Relaxed structures from a DFT study of the asymmetric 90.0° tilt grain boundary about [110], (-1 1 0)/(0 0 -1) in CsCl-type RuAl

They can include metastable forms and reference structures, such as a clean host or a free molecule. Learned potentials proposed many of the starting structures, and made any amorphous part.

A form of the boundary (170 Al and 170 Ru atoms), relaxed in r2SCAN:
340
Lattice="4.2186 0 0.0007 0 20.9872 -0.001 2.1025 -10.1884 51.6584" pbc="T T T"
Ru 3.164 1.499 1.044
Al 1.055 11.995 1.049
Ru 3.164 13.494 1.041
Al 1.055 14.993 1.049
Al 1.055 0 1.053
Al 1.055 2.997 1.051
Ru 3.164 4.493 1.053
Al 1.055 5.991 1.059
Ru 3.164 7.494 1.059
Al 1.055 8.997 1.059
Ru 3.164 10.496 1.052
Ru 3.164 16.49 1.053
Al 1.054 17.988 1.06
Ru 3.164 19.488 1.056
Al 3.164 12.004 3.148
Al 3.164 0.005 3.152
Ru 1.055 1.496 3.153
Al 3.164 2.987 3.151
Ru 1.055 4.489 3.163
Al 3.164 5.987 3.158
Ru 1.055 7.494 3.164
Al 3.164 9.002 3.157
Ru 1.055 10.501 3.161
Ru 1.054 13.495 3.15
Al 3.164 14.985 3.15
Ru 1.054 16.488 3.166
Al 3.164 17.988 3.157
Ru 1.055 19.489 3.166
Al 1.055 0.02 5.272
Ru 3.164 1.493 5.263
Al 1.054 2.961 5.268
Ru 3.164 4.472 5.256
Al 1.055 5.982 5.267
Ru 3.164 7.495 5.253
Al 1.055 9.007 5.266
Ru 3.164 10.517 5.254
Al 1.055 12.028 5.266
Ru 3.164 13.496 5.262
Al 1.055 14.97 5.27
Ru 3.164 16.481 5.255
Al 1.055 17.988 5.273
Ru 3.164 19.495 5.255
Ru 1.055 4.438 7.35
Al 3.164 5.956 7.335
Ru 1.055 7.495 7.346
Al 3.164 9.034 7.334
Ru 1.054 10.551 7.349
Al 3.164 17.989 7.324
Al 3.164 0.044 7.371
Ru 1.054 1.484 7.436
Al 3.164 2.94 7.387
Al 3.164 12.049 7.386
Ru 1.055 13.504 7.435
Al 3.164 14.945 7.37
Ru 1.055 16.46 7.36
Ru 1.055 19.517 7.361
Ru 3.164 -1.465 9.393
Ru 3.164 4.423 9.449
Al 1.055 5.893 9.373
Ru 3.164 7.495 9.373
Al 1.054 9.097 9.373
Ru 3.164 10.565 9.448
Ru 3.164 16.454 9.391
Al 1.055 17.988 9.366
Al 1.054 0.009 9.597
Ru 3.164 1.476 9.612
Al 1.055 2.937 9.585
Al 1.055 12.052 9.584
Ru 3.164 13.513 9.61
Al 1.055 14.979 9.596
Ru 1.055 7.495 11.321
Al 3.164 17.987 11.277
Al 3.164 5.977 11.375
Al 3.164 9.013 11.376
Ru 1.055 -1.664 11.58
Al 3.164 -0.164 11.573
Ru 1.055 4.501 11.625
Ru 1.054 10.489 11.625
Al 3.164 11.946 11.649
Al 3.164 15.151 11.571
Ru 1.055 16.651 11.579
Al 3.164 3.044 11.65
Ru 1.055 1.39 12.057
Ru 1.055 13.598 12.056
Al 1.054 6.255 13.377
Al 1.055 8.734 13.377
Ru 3.164 4.984 13.74
Ru 3.164 10.005 13.739
Ru 3.166 17.989 13.693
Al 1.055 -0.764 13.805
Al 1.056 3.283 13.835
Al 1.055 11.707 13.835
Al 1.056 15.754 13.805
Al 3.165 1.256 13.915
Al 3.165 13.734 13.914
Ru 3.166 7.495 15.085
Ru 1.056 17.989 15.188
Ru 3.164 -0.959 15.292
Ru 1.056 1.221 15.304
Ru 1.056 13.769 15.304
Ru 3.166 15.949 15.291
Ru 3.166 3.295 15.475
Ru 1.054 5.268 15.514
Ru 1.057 9.721 15.514
Ru 3.164 11.695 15.474
Al 3.165 -2.999 16.837
Al 1.055 -0.91 16.808
Al 1.056 7.495 16.758
Al 1.056 15.901 16.808
Al 3.164 1.142 16.887
Al 3.164 5.446 16.906
Al 3.166 9.547 16.906
Al 3.166 13.847 16.886
Al 1.057 3.221 16.96
Al 1.055 11.769 16.959
Ru 1.055 -2.998 18.294
Ru 3.164 -0.921 18.331
Ru 3.165 7.496 18.345
Ru 3.165 15.911 18.33
Ru 1.055 1.156 18.362
Ru 3.165 3.284 18.384
Ru 1.055 5.411 18.367
Ru 1.056 9.58 18.367
Ru 3.165 11.708 18.384
Ru 1.056 13.834 18.361
Al 3.165 -2.999 19.836
Al 1.055 -0.918 19.839
Al 3.164 1.182 19.85
Al 3.165 13.81 19.849
Al 1.056 15.909 19.838
Al 1.055 3.285 19.857
Al 3.165 5.397 19.865
Al 1.056 7.496 19.856
Al 3.164 9.596 19.865
Al 1.056 11.706 19.857
Ru 1.055 -2.998 21.33
Ru 3.165 -0.908 21.337
Ru 1.055 1.19 21.347
Ru 3.165 7.497 21.342
Ru 1.056 13.802 21.346
Ru 3.165 15.898 21.336
Ru 3.165 3.29 21.353
Ru 1.056 5.39 21.353
Ru 1.055 9.602 21.352
Ru 3.165 11.704 21.352
Al 3.165 -2.998 22.832
Al 1.055 -0.905 22.836
Al 3.165 1.191 22.839
Al 1.056 3.292 22.844
Al 3.165 5.398 22.841
Al 1.055 7.497 22.84
Al 3.165 9.596 22.84
Al 1.056 11.701 22.844
Al 3.165 13.801 22.84
Al 1.055 15.896 22.836
Ru 1.055 -2.999 24.331
Ru 3.165 -0.902 24.332
Ru 1.055 1.197 24.333
Ru 3.165 3.297 24.336
Ru 1.056 5.395 24.337
Ru 3.165 7.498 24.335
Ru 1.055 9.6 24.338
Ru 3.165 11.697 24.337
Ru 1.055 13.796 24.335
Ru 3.164 15.892 24.333
Al 1.055 -5.095 25.829
Al 3.165 -2.999 25.825
Al 1.055 -0.902 25.826
Al 3.164 1.198 25.829
Al 1.056 3.297 25.83
Al 3.165 5.398 25.829
Al 1.055 7.499 25.827
Al 3.165 9.599 25.829
Al 1.055 11.699 25.831
Al 3.165 13.796 25.832
Ru 3.165 -5.096 27.325
Ru 5.274 -3 27.323
Ru 3.165 -0.901 27.32
Ru 5.274 1.196 27.32
Ru 3.165 3.298 27.323
Ru 5.274 5.401 27.32
Ru 3.164 7.5 27.321
Ru 5.274 9.6 27.324
Ru 3.164 11.698 27.326
Ru 5.274 13.796 27.327
Al 5.274 -5.099 28.821
Al 3.165 -3.005 28.818
Al 5.274 -0.905 28.814
Al 3.165 1.2 28.817
Al 5.274 3.299 28.818
Al 3.164 5.398 28.817
Al 5.274 7.504 28.814
Al 3.165 9.606 28.819
Al 5.274 11.701 28.821
Al 3.165 13.795 28.825
Ru 3.165 -5.102 30.321
Ru 5.274 -3.006 30.311
Ru 3.165 -0.908 30.305
Ru 5.274 1.194 30.306
Ru 3.165 3.3 30.316
Ru 5.273 5.406 30.305
Ru 3.165 7.507 30.305
Ru 5.274 9.607 30.311
Ru 3.165 11.704 30.32
Ru 5.274 13.795 30.327
Al 5.274 -5.112 31.82
Al 3.164 -3.014 31.809
Al 5.274 -0.91 31.801
Al 3.165 1.2 31.793
Al 5.274 3.301 31.802
Al 3.164 5.4 31.793
Al 5.274 7.512 31.8
Al 3.165 9.615 31.808
Al 5.274 11.714 31.819
Al 3.165 13.795 31.822
Ru 3.164 -5.115 33.328
Ru 5.273 -3.038 33.297
Ru 3.164 -0.911 33.274
Ru 5.273 1.216 33.29
Ru 3.164 3.301 33.312
Ru 5.274 5.385 33.291
Ru 3.164 7.512 33.274
Ru 5.274 9.64 33.296
Ru 3.165 11.717 33.327
Ru 5.274 13.794 33.364
Al 5.275 -0.973 34.698
Al 5.273 7.575 34.697
Al 3.164 -3.051 34.772
Al 3.163 1.25 34.752
Al 3.166 5.351 34.752
Al 3.165 9.654 34.771
Al 5.274 11.706 34.849
Al 3.164 13.795 34.82
Al 5.273 -5.104 34.85
Al 5.273 3.301 34.9
Ru 5.272 1.075 36.144
Ru 5.275 5.528 36.143
Ru 3.166 -0.899 36.183
Ru 3.163 7.502 36.182
Ru 3.163 -5.153 36.366
Ru 5.274 -2.973 36.354
Ru 5.274 9.575 36.353
Ru 3.166 11.755 36.366
Ru 5.273 -7.193 36.47
Ru 3.163 3.301 36.572
Al 3.164 -2.937 37.743
Al 3.165 9.54 37.743
Al 5.274 -0.911 37.823
Al 5.274 7.513 37.823
Al 5.273 -4.958 37.853
Ru 3.165 0.792 37.918
Ru 3.166 5.812 37.918
Al 5.275 11.56 37.852
Ru 3.164 -7.193 37.965
Al 5.274 2.063 38.28
Al 5.275 4.541 38.28
Ru 5.275 -2.802 39.602
Ru 5.274 9.406 39.601
Al 3.166 -1.149 40.008
Ru 5.275 0.308 40.033
Ru 5.275 6.296 40.033
Al 3.165 7.753 40.007
Ru 5.275 -5.854 40.079
Al 3.165 -4.355 40.086
Al 3.165 10.96 40.085
Ru 5.274 12.46 40.077
Al 3.166 1.784 40.282
Ru 5.274 3.302 40.337
Al 3.165 4.82 40.282
Al 3.165 -7.191 40.381
Ru 3.165 -2.716 42.048
Ru 3.165 9.321 42.046
Al 5.274 -4.182 42.062
Al 5.275 -1.256 42.074
Al 5.275 7.859 42.073
Al 5.275 10.787 42.06
Ru 3.165 0.231 42.21
Ru 3.165 6.373 42.209
Al 5.275 -7.192 42.292
Ru 3.165 -5.658 42.266
Al 5.275 1.7 42.285
Ru 3.165 3.302 42.284
Al 5.275 4.904 42.285
Ru 3.166 12.262 42.265
Ru 5.274 -2.708 44.223
Ru 5.275 9.312 44.221
Ru 5.275 -8.72 44.297
Al 3.165 -7.192 44.334
Ru 5.274 -5.663 44.297
Al 3.165 -4.149 44.288
Al 3.165 -1.252 44.272
Ru 5.275 0.245 44.309
Al 3.166 1.763 44.324
Ru 5.275 3.302 44.311
Al 3.165 4.84 44.323
Ru 5.274 6.359 44.308
Al 3.165 7.857 44.27
Al 3.166 10.753 44.287
Ru 3.165 -8.699 46.403
Al 5.275 -7.192 46.385
Ru 3.166 -5.685 46.402
Al 5.275 -4.173 46.387
Ru 3.165 -2.7 46.396
Al 5.275 -1.232 46.391
Ru 3.165 0.279 46.403
Al 5.275 1.789 46.392
Ru 3.165 3.302 46.405
Al 5.275 4.814 46.391
Ru 3.165 6.324 46.401
Al 5.275 7.835 46.389
Ru 3.166 9.303 46.394
Al 5.275 10.776 46.386
Ru 5.275 -8.693 48.492
Al 3.165 -7.191 48.501
Ru 5.275 -5.691 48.492
Al 3.165 -4.189 48.508
Ru 5.275 -2.699 48.507
Al 3.166 -1.208 48.509
Ru 5.275 0.295 48.496
Al 3.165 1.795 48.501
Ru 5.275 3.302 48.494
Al 3.165 4.809 48.5
Ru 5.275 6.308 48.495
Al 3.165 7.809 48.507
Ru 5.274 9.301 48.505
Al 3.165 10.791 48.506
Ru 3.166 -8.691 50.602
Al 5.275 -7.191 50.598
Ru 3.166 -5.694 50.605
Al 5.275 -4.197 50.609
Ru 3.165 -2.697 50.616
Al 5.274 -1.199 50.609
Ru 3.165 0.3 50.606
Al 5.274 1.8 50.599
Ru 3.165 3.302 50.599
Al 5.275 4.805 50.599
Ru 3.165 6.303 50.605
Al 5.275 7.799 50.607
Ru 3.165 9.298 50.613
Al 5.275 10.797 50.604

A form of the boundary (168 Al and 168 Ru atoms), relaxed in r2SCAN:
336
Lattice="4.2186 0 0.0008 0 20.9872 0.0069 2.1011 1.9103 51.0033" pbc="T T T"
Ru 3.164 10.497 1.046
Al 1.055 12.004 1.029
Ru 3.164 13.513 1.022
Al 1.054 15.022 1.025
Ru 3.164 16.52 1.037
Al 1.054 18.017 1.047
Ru 3.164 1.486 1.066
Al 1.055 2.969 1.064
Ru 3.164 4.463 1.072
Al 1.055 5.962 1.071
Ru 3.164 7.472 1.068
Al 1.055 8.984 1.06
Ru 3.164 19.505 1.062
Al 1.055 20.991 1.062
Al 3.164 8.987 3.139
Ru 1.055 10.503 3.135
Al 3.164 12.023 3.12
Ru 1.055 13.516 3.11
Al 3.164 15.015 3.121
Ru 1.055 16.516 3.14
Ru 1.055 1.492 3.194
Al 3.164 2.959 3.194
Ru 1.055 4.456 3.181
Al 3.164 5.951 3.167
Ru 1.055 7.468 3.162
Al 3.164 18.016 3.168
Ru 1.055 19.508 3.177
Al 3.164 21.001 3.199
Ru 3.164 7.466 5.231
Al 1.055 8.997 5.224
Ru 3.164 10.524 5.2
Al 1.055 12.051 5.206
Ru 3.164 13.532 5.22
Al 1.055 14.986 5.216
Ru 3.164 16.495 5.248
Al 1.055 2.963 5.342
Ru 3.165 4.442 5.29
Al 1.055 5.928 5.275
Al 1.055 18.005 5.263
Ru 3.164 19.51 5.306
Al 1.055 21.021 5.319
Ru 3.164 1.492 5.355
Al 3.164 9.027 7.239
Al 3.164 5.905 7.336
Ru 1.055 7.465 7.299
Ru 1.055 10.567 7.268
Al 3.164 12.091 7.29
Ru 1.055 16.445 7.309
Al 3.164 17.964 7.334
Ru 1.055 13.526 7.366
Al 3.164 14.999 7.401
Ru 1.054 19.515 7.388
Ru 1.055 1.49 7.533
Al 3.164 2.957 7.509
Ru 1.055 4.445 7.454
Al 3.164 21.007 7.496
Al 1.055 9.063 9.241
Al 1.055 17.906 9.249
Ru 3.165 7.491 9.265
Ru 3.164 10.59 9.28
Al 1.056 5.986 9.498
Al 1.055 12.064 9.499
Ru 3.164 13.524 9.528
Al 1.055 14.985 9.521
Ru 3.165 16.529 9.499
Ru 3.165 19.42 9.541
Ru 3.165 4.486 9.584
Al 1.056 20.98 9.619
Al 1.056 2.992 9.701
Ru 3.165 1.405 9.811
Al 3.164 9.053 11.121
Al 3.164 6.246 11.397
Ru 1.055 7.739 11.394
Ru 1.055 19.057 11.406
Ru 1.055 10.407 11.451
Al 3.164 11.871 11.483
Al 3.163 15.108 11.541
Ru 1.053 16.655 11.541
Al 3.164 3.112 11.697
Ru 3.164 20.437 11.825
Ru 1.056 1.422 11.91
Ru 1.055 4.759 11.925
Ru 1.055 13.491 11.88
Al 3.164 17.898 13.116
Ru 3.165 9.262 13.506
Al 1.055 20.174 13.547
Al 1.053 11.461 13.598
Al 1.055 15.449 13.603
Al 3.165 1.138 13.663
Al 1.057 7.122 13.668
Al 3.165 13.466 13.689
Al 1.056 3.102 13.756
Al 3.165 5.095 13.763
Ru 1.055 17.774 14.677
Ru 3.164 15.695 14.921
Ru 3.165 19.89 14.896
Ru 1.055 9.323 15.022
Ru 1.055 13.48 15.04
Ru 1.056 1.053 15.1
Ru 1.055 5.167 15.128
Ru 3.166 7.295 15.115
Ru 3.162 11.342 15.066
Ru 3.165 3.087 15.208
Al 1.055 15.688 16.425
Al 3.164 17.79 16.353
Al 1.055 19.829 16.414
Al 3.164 13.571 16.519
Al 3.165 0.921 16.565
Al 1.056 7.252 16.623
Al 3.164 9.344 16.634
Al 1.054 11.428 16.572
Al 1.056 3.078 16.66
Al 3.165 5.173 16.66
Ru 3.165 15.684 17.931
Ru 1.055 17.759 17.908
Ru 1.056 0.93 18.042
Ru 3.164 11.471 18.044
Ru 1.055 13.577 17.999
Ru 3.164 19.818 17.956
Ru 3.165 3.043 18.109
Ru 1.056 5.159 18.119
Ru 3.165 7.261 18.102
Ru 1.055 9.356 18.058
Al 3.165 17.745 19.45
Al 3.165 0.925 19.524
Al 1.055 11.478 19.524
Al 3.164 13.585 19.485
Al 1.056 15.672 19.451
Al 1.055 19.824 19.477
Al 1.056 3.04 19.568
Al 3.165 5.155 19.587
Al 1.056 7.261 19.581
Al 3.164 9.374 19.563
Ru 1.055 0.938 21.022
Ru 3.165 3.041 21.049
Ru 1.055 9.372 21.04
Ru 3.164 11.479 21.018
Ru 1.055 13.575 20.993
Ru 3.165 15.663 20.964
Ru 1.055 17.749 20.959
Ru 3.164 19.831 20.986
Ru 1.056 5.153 21.067
Ru 3.165 7.263 21.06
Al 3.165 0.945 22.515
Al 1.056 3.048 22.536
Al 3.165 5.156 22.544
Al 1.056 7.265 22.542
Al 3.164 9.369 22.527
Al 1.055 11.471 22.51
Al 3.165 13.569 22.492
Al 1.055 15.663 22.477
Al 3.165 17.746 22.475
Al 1.055 19.836 22.492
Ru 1.056 0.955 24.008
Ru 3.165 3.057 24.024
Ru 1.055 5.16 24.032
Ru 3.165 7.261 24.031
Ru 1.055 9.364 24.022
Ru 3.165 11.465 24.006
Ru 1.056 13.562 23.99
Ru 3.164 15.657 23.977
Ru 1.056 17.749 23.976
Ru 3.165 19.843 23.989
Al 3.165 0.964 25.501
Al 1.056 3.064 25.515
Al 3.164 5.162 25.526
Al 1.056 7.261 25.524
Al 3.164 9.357 25.513
Al 1.055 11.457 25.501
Al 3.165 13.557 25.489
Al 1.055 15.653 25.477
Al 3.165 17.752 25.477
Al 1.055 19.85 25.486
Ru 3.165 3.071 27.013
Ru 5.274 5.166 27.026
Ru 3.165 7.258 27.025
Ru 5.273 9.353 27.012
Ru 3.165 11.449 26.996
Ru 5.274 13.55 26.981
Ru 3.165 15.654 26.971
Ru 5.274 17.754 26.97
Ru 3.165 19.858 26.979
Ru 5.274 21.959 26.994
Al 5.274 3.079 28.51
Al 3.165 5.168 28.527
Al 5.274 7.251 28.525
Al 3.164 9.345 28.51
Al 5.274 11.444 28.492
Al 3.165 13.545 28.476
Al 5.274 15.649 28.46
Al 3.165 17.758 28.459
Al 5.274 19.866 28.467
Al 3.165 21.97 28.487
Ru 3.164 15.651 29.943
Ru 5.274 17.762 29.935
Ru 3.166 3.083 30.016
Ru 5.274 5.166 30.043
Ru 3.164 7.251 30.038
Ru 5.274 9.339 30.009
Ru 3.165 11.435 29.984
Ru 5.274 13.542 29.962
Ru 3.165 19.873 29.953
Ru 5.274 21.976 29.98
Al 3.165 13.54 31.439
Al 5.274 15.653 31.422
Al 3.164 17.76 31.416
Al 5.274 19.874 31.434
Al 5.275 3.09 31.525
Al 3.165 9.33 31.517
Al 5.275 11.437 31.478
Al 3.164 21.989 31.478
Al 3.165 5.169 31.552
Al 5.274 7.242 31.552
Ru 5.274 13.558 32.944
Ru 3.164 15.654 32.9
Ru 5.274 17.756 32.884
Ru 3.164 19.871 32.893
Ru 3.165 3.097 33.046
Ru 5.275 9.337 33.004
Ru 3.166 11.443 32.959
Ru 5.273 21.985 32.96
Ru 5.274 5.155 33.094
Ru 3.165 7.23 33.072
Al 3.165 17.741 34.342
Al 5.274 19.837 34.343
Al 5.275 11.486 34.43
Al 3.165 13.57 34.369
Al 5.273 15.662 34.379
Al 3.164 21.993 34.438
Al 3.165 9.344 34.483
Al 5.274 3.085 34.588
Al 3.165 5.124 34.649
Al 5.274 7.227 34.577
Ru 3.164 19.828 35.794
Ru 3.167 11.572 35.936
Ru 3.163 15.619 35.887
Ru 5.274 17.747 35.874
Ru 5.273 21.861 35.902
Ru 5.274 9.434 35.962
Ru 5.274 13.591 35.98
Ru 3.165 3.024 36.106
Ru 3.165 7.22 36.081
Ru 5.274 5.14 36.325
Al 3.164 17.82 37.239
Al 5.274 19.813 37.246
Al 3.165 9.448 37.313
Al 5.273 15.792 37.335
Al 3.164 21.777 37.339
Al 5.275 7.465 37.399
Al 5.276 11.453 37.404
Al 5.274 2.74 37.455
Ru 3.165 13.652 37.497
Al 3.165 5.016 37.886
Ru 5.275 9.423 39.122
Ru 5.275 18.155 39.077
Ru 5.274 21.492 39.092
Ru 3.166 2.478 39.177
Al 3.165 19.803 39.306
Ru 5.276 6.259 39.462
Al 3.166 7.806 39.461
Al 3.165 11.043 39.519
Ru 5.274 3.857 39.597
Ru 5.274 12.508 39.552
Ru 5.274 15.175 39.609
Al 3.165 16.668 39.605
Al 3.165 13.862 39.881
Ru 3.165 21.509 41.191
Al 5.274 19.922 41.301
Al 5.274 1.934 41.384
Ru 3.165 18.428 41.418
Ru 3.165 3.494 41.461
Ru 3.165 6.385 41.503
Al 5.274 7.929 41.481
Ru 3.165 9.391 41.474
Al 5.275 10.851 41.504
Al 5.274 16.928 41.505
Ru 3.165 12.324 41.722
Ru 3.165 15.424 41.737
Al 5.274 5.009 41.753
Al 5.274 13.851 41.761
Al 3.166 1.908 43.506
Ru 5.274 18.469 43.548
Al 3.165 19.957 43.494
Ru 5.275 21.424 43.469
Ru 5.275 3.399 43.614
Al 3.165 7.916 43.601
Ru 5.275 9.389 43.637
Al 3.165 4.951 43.669
Ru 5.275 6.47 43.693
Al 3.166 10.824 43.712
Ru 5.275 12.348 43.735
Ru 5.275 15.449 43.703
Al 3.165 17.01 43.667
Al 3.165 13.887 43.763
Ru 3.165 21.422 45.647
Al 5.275 1.893 45.683
Ru 3.165 3.405 45.696
Al 5.275 4.909 45.739
Al 5.274 16.986 45.728
Ru 3.165 18.472 45.712
Al 5.274 19.952 45.66
Ru 3.165 6.42 45.755
Al 5.275 7.928 45.786
Ru 3.166 9.382 45.782
Al 5.275 10.863 45.796
Ru 3.166 12.39 45.803
Al 5.275 13.917 45.778
Ru 3.165 15.449 45.771
Al 3.165 1.914 47.803
Ru 5.274 3.407 47.825
Al 3.165 4.898 47.834
Ru 5.275 15.446 47.84
Al 3.165 16.963 47.835
Ru 5.274 18.458 47.821
Al 3.165 19.955 47.809
Ru 5.275 21.423 47.809
Ru 5.275 6.399 47.862
Al 3.165 7.899 47.881
Ru 5.275 9.398 47.892
Al 3.165 10.891 47.883
Ru 5.274 12.412 47.867
Al 3.165 13.927 47.863
Al 5.275 1.923 49.94
Ru 3.165 3.409 49.941
Al 5.275 13.93 49.943
Ru 3.165 15.442 49.934
Al 5.274 16.952 49.931
Ru 3.165 18.451 49.93
Al 5.274 19.945 49.938
Ru 3.165 21.429 49.937
Al 5.275 4.897 49.955
Ru 3.166 6.395 49.965
Al 5.275 7.892 49.977
Ru 3.166 9.401 49.98
Al 5.275 10.911 49.973
Ru 3.165 12.418 49.956
